Relaxed structures from a DFT study of an O vacancy in a stack of amorphous Al2O3 between W(110) electrodes

They can include metastable forms and reference structures, such as a clean host or a free molecule. Learned potentials proposed many of the starting structures, and made any amorphous part.

A periodic cell (Al66O98W80), relaxed in r2SCAN:
244
Lattice="10.3903 0 0 -0.9665 10.9352 0 0.3801 0.9624 27.1778" pbc="T T T"
W 9.995 0.811 0.029
W 7.036 4.434 0.005
W 2.119 0.215 0.068
W 1.909 2.982 0.064
W 6.863 7.114 0.101
W 1.363 8.517 0.107
W 9.209 9.03 0.088
W 6.47 9.866 0.109
W 4.382 5.025 0.167
W 0.739 1.972 2.217
W 8.479 2.65 2.175
W 0.47 4.736 2.185
W 8.24 5.378 2.179
W 2.91 6.781 2.238
W 0.249 7.425 2.223
W 2.67 9.487 2.235
W 7.74 10.857 2.232
W 6.043 0.615 2.261
W 3.414 1.27 2.264
W 5.827 3.338 2.252
W 3.136 3.996 2.25
W 5.577 6.089 2.28
W 7.995 8.109 2.263
W 5.305 8.813 2.274
W -0.001 10.178 2.291
W 2.182 0.264 4.487
W 9.909 0.956 4.494
W 7.263 1.619 4.466
W 4.601 2.311 4.475
W 1.932 3.001 4.47
W 9.67 3.683 4.454
W 7.028 4.356 4.452
W 4.344 5.063 4.472
W 1.692 5.738 4.457
W 9.423 6.423 4.483
W 6.771 7.1 4.484
W 4.105 7.796 4.486
W 1.449 8.467 4.495
W 9.185 9.155 4.505
W 6.531 9.829 4.505
W 3.868 10.516 4.507
W 3.388 1.298 6.727
W 0.755 1.958 6.742
W 8.476 2.66 6.717
W 5.806 3.338 6.663
W 3.155 4.008 6.679
W 0.486 4.715 6.69
W 8.205 5.426 6.678
W 5.555 6.063 6.689
W 2.883 6.766 6.732
W 2.655 9.498 6.738
W 6.075 0.604 6.75
W 0.228 7.459 6.75
W 7.984 8.144 6.754
W 5.335 8.803 6.753
W 0.021 10.168 6.769
W 7.753 10.852 6.753
W 9.617 3.76 8.805
W 1.745 5.652 8.836
W 9.911 0.876 8.931
W 7.211 1.704 8.917
W 4.578 2.223 8.93
W 1.937 3.042 8.93
W 7.001 4.308 8.896
W 4.322 5.004 8.885
W 9.473 6.451 8.946
W 3.856 10.47 8.917
W 6.809 7.088 8.96
W 4.087 7.676 8.953
W 9.168 9.191 9.034
W 6.553 9.764 9.021
W 1.303 11.099 9.022
W 1.532 8.485 9.064
O 0.214 2.507 10.119
O 2.938 1.844 10.324
O 0.818 6.85 10.291
O 8.261 0.567 10.385
O 5.061 9.961 10.455
Al 5.673 3.483 11.116
Al 5.279 6.428 11.129
Al 8.108 4.972 11.174
Al 7.816 7.719 11.29
O 8.596 9.299 11.287
Al 6.129 0.468 11.585
Al 2.154 7.067 11.598
Al 1.988 10.073 11.618
Al 0.115 2.766 11.845
O 6.367 5.011 12.108
O 3.715 6.118 12.132
Al 8.041 10.768 12.122
Al 3.023 1.904 12.189
O 6.32 2.166 12.196
O 9.41 4.081 12.17
O 8.767 6.462 12.153
O 1.742 3.207 12.329
O 4.201 3.367 12.338
O 3.484 11.11 12.365
O 1.008 11.368 12.417
O 9.918 1.291 12.509
O 6.221 7.491 12.559
O 1.625 8.563 12.613
O 1.333 5.849 12.673
O 6.352 10.472 12.653
Al 2.766 4.65 12.838
Al 10.039 5.545 12.974
Al 5.925 9.003 13.498
Al 0.768 0.524 13.74
Al 5.34 2.628 13.686
Al 6.145 5.838 13.676
O 8.86 10.26 13.863
O 4.28 9.289 14.129
O 3.659 1.744 14.207
Al 0.907 8.531 14.281
Al 3.699 11.048 14.311
O 6.066 1.207 14.589
O 0.856 2.158 14.618
O 5.624 4.175 14.581
O 2.904 4.351 14.6
O 9.953 5.077 14.678
O 4.89 6.626 14.759
O 0.921 10.237 14.819
O 8.168 3.07 14.904
O 7.449 5.989 14.908
O 9.725 7.831 14.927
O 6.915 8.614 14.91
Al 9.903 3.314 15.055
Al 8.559 9.21 15.225
O 2.103 7.688 15.265
Al 3.825 7.967 15.252
Al 2.572 2.656 15.379
Al 7.432 1.544 15.744
Al 7.048 4.263 15.813
Al 4.149 4.956 15.844
Al 9.128 6.295 15.803
Al 6.286 7.243 15.998
O 9.192 1.246 16.364
Al 1.759 10.493 16.443
O 2.065 1.227 16.668
O 0.313 3.399 16.702
O 3.565 3.416 16.737
O 4.885 8.35 16.656
O 6.577 2.785 16.753
O 5.834 5.456 16.775
O 6.138 10.972 16.755
O 3.251 6.149 16.917
O 8.738 9.66 16.921
Al 1.697 7.194 17.045
Al 0.384 1.649 17.068
O 8.343 4.923 17.052
O 0.149 6.203 17.148
O 7.69 7.292 17.164
Al 4.744 10.033 17.234
O 1.325 9.007 17.324
Al 9.939 4.589 17.727
Al 7.723 11.057 17.75
Al 6.93 5.8 18.2
Al 8.473 8.514 18.316
Al 6.425 2.566 18.439
Al 3.387 3.099 18.45
O 10.363 0.86 18.616
Al 3.757 6.358 18.664
O 2.321 7.372 18.826
O 7.782 1.505 18.889
O 4.762 2.017 18.903
O 5.476 6.754 19.023
O 7.372 9.756 19.004
O 4.672 10.239 19.015
O 6.637 4.227 19.142
O 9.769 3.748 19.23
Al 1.42 8.902 19.189
O 1.832 10.741 19.172
O 1.914 2.581 19.301
O 3.522 4.684 19.27
O -0.343 8.337 19.3
O 7.959 6.983 19.615
Al 1.399 0.886 19.693
Al 3.55 11.373 19.792
Al 8.882 2.196 20.151
Al 6.278 10.471 20.255
Al 0.75 3.76 20.444
Al 9.581 7.071 20.445
Al 6.325 7.302 20.453
Al 6.497 4.156 20.904
O 0.119 5.57 20.905
Al 3.566 4.728 21.068
O 1.824 8.808 21.059
O 5.082 11.681 21.098
O 10.363 2.355 21.161
O 3.697 6.438 21.239
O 6.099 8.869 21.237
O 0.104 10.986 21.241
O 7.648 11.507 21.19
O 3.634 0.771 21.335
O 7.669 2.956 21.29
O 4.883 3.577 21.421
O 6.586 5.842 21.477
O 2.135 3.881 21.619
Al 1.619 10.372 21.907
Al 2.731 7.618 22.063
Al 4.741 1.896 22.168
O 9.475 7.521 22.157
Al 10.27 0.922 22.326
Al 7.395 1.371 22.37
Al -0.057 5.926 22.69
O 3.857 8.811 22.815
Al 7.168 6.078 23.12
Al 5.737 9.058 23.073
O 8.656 5.154 23.209
O 1.55 6.725 23.164
O 6.069 2.111 23.343
Al 2.068 3.245 23.304
O 6.376 10.695 23.418
O 1.155 1.685 23.48
O 8.909 1.903 23.474
O 7.185 7.848 23.477
Al 8.904 8.528 23.541
O 9.017 10.314 23.466
O 3.577 2.078 23.641
O 1.832 10.261 23.668
O 0.51 4.389 23.762
Al 9.205 3.649 24.071
O 3.06 4.582 24.053
O 5.754 5.716 24.074
Al 3.409 9.525 24.439
Al 7.743 11.088 24.503
Al 1.338 11.757 24.582
Al 1.787 5.688 24.671
Al 5.063 1.979 24.825
O 5.11 8.682 24.818
O 9.667 7.636 24.863
Al 4.542 4.73 25.064
O 3.994 11.118 25.062
Al 5.794 7.105 25.277
O 8.509 4.041 25.71
O 2.796 8.539 25.842
O 7.87 9.749 25.837
O 8.637 1.316 25.923
W 9.883 7.323 26.708
W 7.616 2.646 27.143
W 2.087 6.646 27.102
W 4.252 11.417 27.149
W 5.042 3.212 27.171
W 10.08 4.598 27.156
W 4.515 8.709 27.173

A periodic cell (Al66O98W80), relaxed in r2SCAN:
244
Lattice="10.3903 0 0 -0.9665 10.9352 0 0.3801 0.9624 27.1778" pbc="T T T"
W 9.982 0.818 0.028
W 7.023 4.438 0.005
W 2.105 0.223 0.064
W 1.901 2.991 0.058
W 6.856 7.122 0.107
W 1.353 8.526 0.104
W 9.198 9.039 0.091
W 6.457 9.872 0.109
W 4.374 5.033 0.164
W 0.723 1.982 2.211
W 8.464 2.66 2.172
W 5.812 3.348 2.249
W 3.12 4.005 2.246
W 0.458 4.745 2.182
W 8.227 5.386 2.179
W 2.894 6.789 2.235
W 0.234 7.434 2.22
W 2.656 9.494 2.227
W 7.724 10.866 2.228
W 6.027 0.625 2.256
W 3.399 1.279 2.26
W 5.56 6.098 2.275
W 7.981 8.118 2.263
W 5.289 8.822 2.268
W -0.016 10.188 2.286
W 7.01 4.37 4.446
W 2.166 0.277 4.478
W 9.894 0.971 4.484
W 7.245 1.633 4.457
W 4.582 2.326 4.468
W 1.915 3.014 4.465
W 9.653 3.697 4.451
W 4.327 5.076 4.467
W 1.674 5.749 4.454
W 9.408 6.432 4.48
W 6.753 7.111 4.48
W 4.086 7.804 4.478
W 1.434 8.478 4.489
W 9.17 9.166 4.496
W 6.513 9.841 4.494
W 3.851 10.527 4.499
W 6.046 0.623 6.733
W 3.368 1.31 6.722
W 0.737 1.973 6.73
W 8.455 2.681 6.706
W 5.783 3.358 6.651
W 3.134 4.022 6.679
W 0.469 4.732 6.694
W 8.189 5.442 6.68
W 5.54 6.075 6.685
W 2.865 6.781 6.726
W 0.214 7.466 6.745
W 7.969 8.149 6.736
W 5.319 8.818 6.741
W 2.635 9.511 6.729
W 7.728 10.869 6.727
W 0.004 10.177 6.752
W 9.601 3.78 8.807
W 1.733 5.669 8.844
W 9.931 0.901 8.88
W 7.18 1.741 8.871
W 4.552 2.245 8.919
W 1.91 3.059 8.937
W 6.98 4.33 8.899
W 4.311 5.026 8.88
W 4.075 7.694 8.926
W 3.837 10.474 8.914
W 9.465 6.469 8.958
W 6.803 7.11 8.975
W 9.151 9.214 8.965
W 6.52 9.753 8.961
W 1.285 11.119 9.016
W 1.521 8.498 9.062
O 0.163 2.5 10.144
O 8.249 0.706 10.317
O 2.923 1.861 10.324
O 0.844 6.878 10.308
O 5.101 10.044 10.437
Al 5.636 3.525 11.133
Al 8.089 4.992 11.183
Al 5.246 6.504 11.168
Al 7.833 7.754 11.336
O 8.609 9.314 11.516
Al 6.056 0.486 11.623
Al 1.931 10.085 11.609
Al 2.073 7.108 11.701
Al 7.916 10.872 11.783
Al 0.047 2.753 11.869
O 6.33 5.053 12.106
O 3.658 6.181 12.128
Al 3.001 1.964 12.187
O 6.252 2.18 12.208
O 9.35 4.062 12.204
O 8.758 6.452 12.167
O 1.681 3.212 12.33
O 4.158 3.434 12.308
O 3.437 11.08 12.324
O 1.964 0.483 12.42
O 9.825 1.21 12.573
O 6.24 7.539 12.56
O 1.593 8.619 12.647
O 6.39 10.549 12.639
O 1.286 5.831 12.69
Al 2.729 4.674 12.851
Al 10.002 5.529 13.033
Al 6.018 9.066 13.519
Al 0.751 0.665 13.664
Al 5.29 2.613 13.719
Al 6.162 5.838 13.701
O 3.622 1.812 14.127
O 4.382 9.303 14.131
Al 3.53 10.968 14.225
Al 0.971 8.786 14.411
O -0.541 10.054 14.354
O 5.945 1.144 14.614
O 0.838 2.19 14.604
O 5.617 4.17 14.581
O 2.896 4.366 14.608
O 9.932 5.003 14.714
O 4.929 6.649 14.757
O 8.114 3.014 14.907
O 7.465 5.991 14.925
O 7.084 8.692 14.882
O 2.018 10.237 14.908
Al 9.841 3.26 15.113
O 9.82 7.728 15.077
O 2.128 7.643 15.248
Al 3.848 7.999 15.236
Al 2.573 2.656 15.377
Al 8.742 9.127 15.371
Al 7.352 1.48 15.755
Al 7.033 4.24 15.83
Al 4.155 4.955 15.849
Al 9.172 6.235 15.859
Al 6.332 7.281 15.988
O 9.192 1.162 16.299
O 2.086 1.172 16.622
O 4.949 8.351 16.64
O 0.277 3.311 16.735
O 3.564 3.398 16.737
Al 2.071 10.513 16.745
O 6.551 2.758 16.762
O 5.838 5.429 16.778
O 6.126 10.956 16.824
O 3.265 6.122 16.924
Al 0.395 1.544 17.017
Al 1.704 7.168 17.004
O 8.755 9.635 17.035
O 8.352 4.885 17.062
O 0.188 6.121 17.198
O 7.689 7.274 17.203
O 1.286 8.981 17.304
Al 4.701 10.03 17.319
Al 9.948 4.53 17.755
Al 7.712 11.034 17.781
Al 6.914 5.789 18.201
Al 8.455 8.489 18.394
Al 6.432 2.551 18.451
Al 3.396 3.096 18.457
O 10.365 0.853 18.604
Al 3.765 6.347 18.648
O 2.34 7.366 18.814
O 7.803 1.52 18.902
O 4.768 2.01 18.927
O 5.477 6.74 19.04
O 7.382 9.752 19.073
O 4.737 10.21 19.142
O 1.821 10.729 19.119
O 6.643 4.216 19.154
Al 1.403 8.858 19.173
O 1.929 2.572 19.314
O 9.766 3.74 19.275
O 3.534 4.679 19.28
O -0.34 8.303 19.338
Al 1.388 0.884 19.688
O 7.955 6.982 19.652
Al 3.543 11.351 19.77
Al 8.892 2.203 20.169
Al 6.27 10.454 20.305
Al 0.766 3.747 20.459
Al 9.579 7.042 20.473
Al 6.314 7.29 20.475
Al 6.507 4.145 20.914
O 0.127 5.556 20.935
Al 3.585 4.717 21.075
O 1.836 8.794 21.054
O 6.072 0.776 21.165
O 10.386 2.335 21.17
O 0.114 10.966 21.232
O 7.66 11.51 21.219
O 7.695 2.969 21.321
O 3.718 6.422 21.277
O 6.116 8.846 21.292
O 2.681 11.674 21.319
O 4.896 3.561 21.43
O 6.591 5.83 21.496
O 2.15 3.875 21.628
Al 1.626 10.353 21.901
Al 2.739 7.608 22.068
Al 4.777 1.863 22.156
O 9.462 7.501 22.186
Al 10.279 0.901 22.321
Al 7.41 1.384 22.393
Al -0.05 5.915 22.71
O 3.86 8.802 22.833
Al 7.178 6.064 23.131
Al 5.736 9.06 23.099
O 8.666 5.146 23.233
O 1.554 6.719 23.18
Al 2.084 3.226 23.302
O 6.085 2.128 23.37
O 6.381 10.693 23.446
O 1.165 1.671 23.479
O 8.925 1.897 23.496
O 7.179 7.83 23.54
O 9.024 10.304 23.476
O 3.589 2.056 23.632
Al 8.903 8.521 23.562
O 1.828 10.247 23.665
O 0.521 4.377 23.776
Al 9.215 3.639 24.083
O 3.068 4.562 24.063
O 5.765 5.703 24.088
Al 3.395 9.519 24.442
Al 7.755 11.094 24.51
Al 1.351 11.748 24.572
Al 1.796 5.67 24.673
Al 5.062 1.976 24.823
O 5.098 8.684 24.847
O 9.672 7.644 24.887
Al 4.552 4.723 25.062
O 3.982 11.114 25.065
Al 5.823 7.111 25.267
O 8.502 4.04 25.717
O 2.777 8.533 25.843
O 7.87 9.755 25.847
O 8.623 1.321 25.931
W 9.874 7.326 26.728
W 7.599 2.653 27.142
W 2.084 6.655 27.103
W 4.24 11.42 27.144
W 5.029 3.216 27.172
W 10.068 4.607 27.156
W 4.51 8.709 27.161

A periodic cell (Al66O99W80), relaxed in r2SCAN:
245
Lattice="10.3903 0 0 -0.9665 10.9352 0 0.3801 0.9624 27.1778" pbc="T T T"
W 9.97 0.811 0.026
W 7.012 4.432 0.003
W 2.094 0.215 0.062
W 1.887 2.982 0.059
W 6.842 7.114 0.103
W 1.342 8.517 0.102
W 9.186 9.03 0.087
W 6.447 9.864 0.107
W 4.358 5.025 0.163
W 0.712 1.973 2.211
W 8.453 2.65 2.171
W 5.801 3.339 2.248
W 3.109 3.996 2.245
W 0.445 4.736 2.182
W 8.215 5.377 2.177
W 2.884 6.781 2.233
W 0.222 7.425 2.219
W 2.644 9.486 2.228
W 7.713 10.856 2.227
W 6.016 0.616 2.256
W 3.387 1.27 2.259
W 5.551 6.088 2.276
W 7.97 8.108 2.26
W 5.279 8.813 2.269
W -0.027 10.178 2.285
W 9.641 3.686 4.45
W 7 4.359 4.446
W 2.154 0.266 4.478
W 9.882 0.96 4.485
W 7.234 1.622 4.459
W 4.572 2.315 4.468
W 1.905 3.004 4.464
W 4.316 5.066 4.465
W 1.662 5.739 4.452
W 9.397 6.423 4.479
W 6.742 7.102 4.479
W 4.075 7.795 4.478
W 1.423 8.467 4.489
W 9.158 9.157 4.497
W 6.502 9.832 4.496
W 3.84 10.518 4.501
W 6.036 0.612 6.739
W 3.359 1.297 6.722
W 0.728 1.964 6.728
W 8.444 2.67 6.71
W 5.774 3.348 6.651
W 3.124 4.012 6.676
W 0.458 4.721 6.691
W 8.177 5.432 6.68
W 5.528 6.066 6.684
W 2.853 6.77 6.724
W 0.2 7.458 6.745
W 7.957 8.142 6.74
W 5.307 8.809 6.744
W 2.623 9.5 6.73
W 7.718 10.857 6.733
W -0.007 10.167 6.753
W 9.593 3.771 8.808
W 1.717 5.66 8.838
W 9.924 0.89 8.882
W 7.174 1.731 8.879
W 4.544 2.243 8.913
W 1.901 3.049 8.934
W 6.969 4.32 8.899
W 4.296 5.01 8.88
W 4.055 7.68 8.924
W 3.827 10.461 8.928
W 9.449 6.459 8.953
W 6.781 7.103 8.972
W 9.134 9.203 8.985
W 6.499 9.746 8.976
W 1.274 11.111 9.012
W 1.507 8.492 9.059
O 0.162 2.492 10.14
O 8.265 0.688 10.314
O 2.924 1.842 10.304
O 0.82 6.869 10.297
O 5.094 10.09 10.462
Al 5.651 3.494 11.136
Al 5.251 6.477 11.149
Al 8.096 4.976 11.179
Al 7.812 7.74 11.326
O 8.593 9.312 11.421
Al 1.951 10.086 11.637
Al 6.037 0.468 11.709
Al 2.09 7.083 11.662
Al 7.921 10.866 11.802
Al 0.076 2.732 11.872
O 6.339 5.034 12.104
O 3.674 6.142 12.117
Al 3.047 1.886 12.179
O 6.295 2.17 12.214
O 9.377 4.054 12.192
O 8.754 6.448 12.163
O 1.723 3.174 12.311
O 4.182 3.376 12.331
O 3.387 11.162 12.315
O 1.926 0.47 12.387
O 9.824 1.213 12.58
O 6.22 7.528 12.575
O 1.578 8.587 12.618
O 1.301 5.808 12.662
O 6.395 10.515 12.66
Al 2.742 4.637 12.825
Al 10.016 5.525 13.005
Al 5.959 9.053 13.539
Al 0.765 0.648 13.68
Al 5.309 2.585 13.729
Al 6.153 5.835 13.685
O 3.652 1.793 14.236
O 4.321 9.317 14.173
O 9.673 10.037 14.242
Al 0.896 8.76 14.341
O 6.018 1.157 14.612
O 0.845 2.212 14.582
O 5.616 4.166 14.585
O 2.892 4.375 14.593
Al 3.515 10.997 14.574
O 9.938 5.031 14.697
O 4.913 6.635 14.755
O 1.747 10.293 14.828
O 8.137 3.043 14.909
O 7.453 5.99 14.922
O 7.027 8.668 14.902
Al 9.865 3.285 15.097
O 9.793 7.744 15.06
O 2.095 7.692 15.249
Al 3.824 7.967 15.245
Al 2.553 2.692 15.374
Al 8.684 9.128 15.355
Al 7.401 1.509 15.75
Al 7.034 4.246 15.824
Al 4.153 4.957 15.828
Al 9.16 6.247 15.836
Al 6.319 7.253 15.985
O 9.229 1.249 16.35
O 3.524 10.715 16.482
O 2.01 1.233 16.657
O 0.312 3.401 16.72
O 3.55 3.423 16.737
O 4.938 8.33 16.653
Al 1.777 10.536 16.65
O 6.572 2.764 16.765
O 5.836 5.44 16.779
O 6.246 10.938 16.777
O 3.261 6.15 16.893
Al 1.688 7.189 16.998
O 8.791 9.649 17.021
Al 0.375 1.671 17.115
O 8.348 4.908 17.062
O 0.169 6.167 17.196
O 7.684 7.292 17.192
O 1.265 8.99 17.322
Al 4.898 9.991 17.309
Al 9.943 4.579 17.758
Al 7.772 11.054 17.781
Al 6.92 5.8 18.202
Al 8.468 8.493 18.377
Al 6.438 2.565 18.453
Al 3.401 3.112 18.451
Al 3.769 6.36 18.625
O 10.358 0.877 18.655
O 2.349 7.387 18.797
O 7.796 1.512 18.901
O 4.772 2.023 18.913
O 5.478 6.752 19.032
O 7.378 9.754 19.043
O 4.727 10.226 19.075
O 1.836 10.745 19.089
O 6.648 4.228 19.153
Al 1.41 8.873 19.186
O 1.926 2.584 19.297
O 9.773 3.736 19.254
O 3.533 4.697 19.269
O -0.338 8.316 19.341
O 7.957 6.986 19.642
Al 1.414 0.898 19.712
Al 3.562 11.37 19.767
Al 8.899 2.187 20.161
Al 6.281 10.464 20.288
Al 0.76 3.759 20.458
Al 9.577 7.052 20.472
Al 6.312 7.292 20.473
Al 6.513 4.15 20.914
O 0.121 5.558 20.925
O 1.847 8.808 21.045
O 6.058 0.763 21.128
Al 3.585 4.731 21.067
O 10.392 2.334 21.162
O 0.121 10.965 21.238
O 7.659 11.505 21.208
O 3.635 0.758 21.301
O 7.694 2.959 21.304
O 3.723 6.435 21.271
O 6.105 8.859 21.264
O 4.895 3.57 21.416
O 6.596 5.834 21.491
O 2.152 3.881 21.617
Al 1.636 10.36 21.909
Al 2.743 7.617 22.067
Al 4.763 1.878 22.152
O 9.477 7.511 22.18
Al 10.284 0.906 22.33
Al 7.409 1.38 22.384
Al -0.05 5.921 22.709
O 3.857 8.82 22.819
Al 7.177 6.074 23.132
Al 5.739 9.06 23.087
O 8.664 5.15 23.224
O 1.558 6.726 23.171
Al 2.082 3.237 23.298
O 6.08 2.123 23.35
O 6.38 10.697 23.429
O 1.167 1.678 23.476
O 8.924 1.901 23.484
O 7.185 7.844 23.499
O 9.023 10.31 23.473
O 3.589 2.064 23.623
Al 8.903 8.524 23.558
O 1.832 10.256 23.667
O 0.52 4.382 23.765
Al 9.214 3.644 24.082
O 3.069 4.571 24.052
O 5.763 5.708 24.081
Al 3.403 9.522 24.442
Al 7.747 11.089 24.508
Al 1.35 11.755 24.578
Al 1.801 5.68 24.671
Al 5.066 1.978 24.819
O 5.1 8.679 24.826
O 9.663 7.635 24.878
Al 4.55 4.721 25.061
O 3.989 11.117 25.057
Al 5.791 7.103 25.278
O 8.491 4.039 25.71
O 2.777 8.538 25.839
O 7.856 9.749 25.838
O 8.609 1.317 25.924
W 9.863 7.321 26.724
W 7.588 2.646 27.141
W 2.068 6.646 27.104
W 4.228 11.417 27.144
W 5.018 3.209 27.169
W 10.055 4.598 27.155
W 4.495 8.706 27.17

A periodic cell (Al66O98W80), relaxed in HSE06:
244
Lattice="10.3903 0 0 -0.9665 10.9352 0 0.3801 0.9624 27.1778" pbc="T T T"
W 9.977 0.81 0.041
W 4.658 2.247 0.007
W 9.684 3.624 0.006
W 7.031 4.436 0.023
W 4.116 7.75 -0.002
W 2.101 0.203 0.089
W 1.887 2.985 0.086
W 6.851 7.117 0.114
W 1.35 8.508 0.116
W 9.193 9.026 0.104
W 6.466 9.872 0.119
W 4.365 5.024 0.179
W 0.728 1.968 2.224
W 8.467 2.647 2.183
W 0.452 4.738 2.193
W 8.223 5.372 2.186
W 2.897 6.78 2.244
W 0.238 7.422 2.234
W 2.66 9.483 2.241
W 7.729 10.853 2.238
W 6.029 0.613 2.27
W 3.401 1.265 2.267
W 5.811 3.333 2.26
W 3.122 3.993 2.254
W 5.565 6.088 2.286
W 7.986 8.103 2.267
W 5.292 8.814 2.277
W -0.014 10.175 2.297
W 2.17 0.257 4.487
W 9.895 0.95 4.498
W 7.249 1.61 4.466
W 4.588 2.307 4.476
W 1.918 2.996 4.471
W 9.656 3.676 4.457
W 7.014 4.349 4.455
W 4.329 5.059 4.475
W 1.679 5.733 4.459
W 9.408 6.419 4.489
W 6.755 7.095 4.486
W 4.093 7.791 4.486
W 1.436 8.462 4.495
W 9.172 9.151 4.507
W 6.517 9.822 4.506
W 3.855 10.511 4.507
W 6.063 0.599 6.747
W 3.379 1.292 6.724
W 0.745 1.949 6.738
W 8.464 2.656 6.716
W 5.795 3.333 6.658
W 3.145 4.002 6.675
W 0.472 4.707 6.687
W 8.192 5.421 6.674
W 5.544 6.053 6.685
W 2.87 6.76 6.73
W 0.213 7.452 6.746
W 5.322 8.796 6.748
W 2.644 9.492 6.735
W 7.741 10.847 6.75
W 7.969 8.139 6.752
W 0.008 10.16 6.767
W 9.611 3.742 8.79
W 1.73 5.644 8.821
W 9.888 0.877 8.929
W 7.199 1.699 8.9
W 4.556 2.206 8.919
W 1.922 3.025 8.922
W 6.989 4.295 8.896
W 4.301 4.995 8.868
W 9.464 6.444 8.93
W 4.073 7.662 8.944
W 3.844 10.463 8.918
W 6.796 7.084 8.95
W 1.522 8.469 9.049
W 9.151 9.185 9.018
W 6.539 9.763 9.016
W 1.295 11.084 9.008
O 0.211 2.502 10.105
O 8.256 0.541 10.343
O 2.924 1.839 10.306
O 0.801 6.834 10.262
O 5.05 9.954 10.441
Al 5.676 3.473 11.108
Al 5.288 6.419 11.126
Al 8.104 4.942 11.169
Al 7.814 7.7 11.274
O 8.584 9.284 11.264
Al 6.123 0.462 11.574
Al 2.161 7.052 11.566
Al 1.991 10.07 11.609
Al 0.127 2.75 11.836
O 6.361 5.009 12.109
O 3.72 6.109 12.115
O 8.771 6.437 12.124
Al 8.051 10.744 12.121
Al 3.033 1.895 12.177
O 6.318 2.158 12.187
O 9.418 4.061 12.162
O 1.752 3.195 12.321
O 4.206 3.357 12.329
O 3.487 11.111 12.361
O 1.02 11.364 12.417
O 9.929 1.271 12.486
O 1.34 5.837 12.647
O 6.232 7.485 12.56
O 1.633 8.553 12.596
O 6.357 10.462 12.633
Al 2.775 4.642 12.823
Al 10.048 5.529 12.949
Al 5.939 8.998 13.495
Al 0.774 0.519 13.733
Al 5.347 2.631 13.682
Al 6.153 5.843 13.676
O 8.864 10.254 13.854
O 4.299 9.297 14.129
O 3.675 1.742 14.208
Al 0.922 8.53 14.27
Al 3.721 11.055 14.307
O 6.082 1.217 14.589
O 0.858 2.156 14.608
O 5.633 4.179 14.579
O 2.918 4.347 14.588
O 9.96 5.073 14.657
O 4.9 6.634 14.76
O 0.915 10.231 14.813
O 8.177 3.075 14.912
O 7.459 5.992 14.909
O 9.739 7.829 14.919
O 6.93 8.612 14.906
Al 9.91 3.313 15.052
Al 8.573 9.207 15.224
O 2.12 7.706 15.266
Al 3.841 7.981 15.256
Al 2.582 2.655 15.37
Al 7.441 1.557 15.753
Al 7.057 4.272 15.815
Al 4.155 4.96 15.837
Al 9.148 6.287 15.787
Al 6.299 7.245 15.997
O 9.204 1.249 16.364
Al 1.762 10.49 16.427
O 2.073 1.226 16.654
O 0.321 3.401 16.693
O 3.56 3.425 16.734
O 4.901 8.36 16.655
O 6.59 2.796 16.759
O 5.843 5.461 16.773
O 6.15 10.986 16.76
O 3.263 6.158 16.912
O 8.739 9.657 16.921
O 8.358 4.935 17.046
Al 1.708 7.205 17.042
Al 0.396 1.652 17.064
O 0.166 6.202 17.128
O 7.685 7.297 17.178
Al 4.763 10.041 17.234
O 1.336 9.016 17.328
Al 9.954 4.593 17.718
Al 7.738 11.064 17.751
Al 6.934 5.811 18.198
Al 8.475 8.519 18.322
Al 6.441 2.575 18.444
Al 3.396 3.107 18.448
O 10.383 0.863 18.61
Al 3.765 6.362 18.658
O 2.333 7.38 18.819
O 7.799 1.518 18.892
O 4.775 2.031 18.901
O 5.481 6.753 19.031
O 7.386 9.771 19.01
O 4.684 10.255 19.01
O 6.654 4.238 19.146
O 9.795 3.76 19.225
Al 1.429 8.907 19.191
O 1.843 10.745 19.186
O 1.929 2.585 19.306
O 3.525 4.692 19.27
O -0.334 8.332 19.303
O 7.962 7 19.627
Al 1.411 0.894 19.697
Al 3.564 11.386 19.791
Al 8.888 2.201 20.16
Al 6.287 10.48 20.258
Al 0.757 3.765 20.447
Al 9.584 7.077 20.455
Al 6.331 7.306 20.46
Al 6.505 4.165 20.906
O 0.112 5.575 20.917
O 6.064 0.753 21.095
Al 3.569 4.735 21.066
O 1.834 8.816 21.065
O 10.369 2.361 21.161
O 3.692 6.441 21.245
O 6.098 8.876 21.238
O 7.658 11.518 21.2
O 3.655 0.78 21.337
O 7.673 2.963 21.294
O 0.12 11.003 21.251
O 4.889 3.589 21.42
O 6.593 5.848 21.487
O 2.138 3.891 21.624
Al 1.638 10.384 21.906
Al 2.733 7.623 22.071
Al 4.748 1.911 22.171
O 9.476 7.522 22.168
Al 10.28 0.933 22.335
Al 7.402 1.375 22.374
Al -0.057 5.927 22.697
O 3.86 8.809 22.834
Al 7.168 6.087 23.133
Al 5.738 9.065 23.08
O 8.655 5.161 23.231
O 1.548 6.729 23.167
O 6.072 2.112 23.345
Al 2.07 3.255 23.312
O 6.383 10.7 23.425
O 1.165 1.695 23.489
O 8.914 1.915 23.491
O 7.185 7.86 23.475
Al 8.898 8.535 23.54
O 9.017 10.32 23.477
O 3.585 2.09 23.644
O 1.846 10.275 23.669
O 0.509 4.397 23.772
Al 9.208 3.661 24.097
O 3.056 4.585 24.068
O 5.759 5.723 24.089
Al 3.411 9.533 24.454
Al 7.746 11.095 24.514
Al 1.354 11.769 24.588
Al 1.79 5.701 24.676
Al 5.07 1.982 24.831
O 5.108 8.688 24.835
O 9.655 7.64 24.869
Al 4.54 4.731 25.077
O 4.001 11.124 25.077
Al 5.772 7.104 25.294
O 8.498 4.054 25.738
O 8.627 1.319 25.943
O 2.8 8.539 25.862
O 7.866 9.758 25.862
W 9.861 7.344 26.69
W 2.075 6.648 27.11
W 7.608 2.648 27.153
W 4.238 11.42 27.154
